Relaxed surfaces of BaSbSeS2 (P21/c)

Miller indices refer to the conventional cell with roughly a = 15.0 Å, b = 6.0 Å, c = 6.0 Å, beta = 80.9°. A slab's termination, or an adsorbate's site, needn't be the most stable one. Unless it was free, the lattice is the bulk crystal's, which may come from another functional.

A (100) slab (4 Ba, 8 S, 4 Sb and 4 Se atoms), relaxed in r2SCAN+rVV10:
20
Lattice="6.0738 0 0 0 6.2559 0 0 0 27.3762" pbc="T T F"
Sb 2.765 0.24 7.932
S 0.248 0.431 7.882
S 3.285 2.697 7.882
Sb 5.802 2.887 7.932
S 0.006 3.181 10.288
S 3.043 6.203 10.288
Ba 0.015 0.032 11.34
Ba 3.052 3.096 11.34
Se 2.198 0.855 13.713
Se 5.235 2.273 13.713
Se 0.839 3.983 13.663
Se 3.876 5.4 13.663
Ba 3.022 3.16 16.036
Ba 6.059 6.224 16.036
S 3.031 0.053 17.089
S 6.068 3.075 17.089
Sb 0.272 3.368 19.444
Sb 3.309 6.015 19.444
S 2.789 3.559 19.495
S 5.826 5.825 19.495
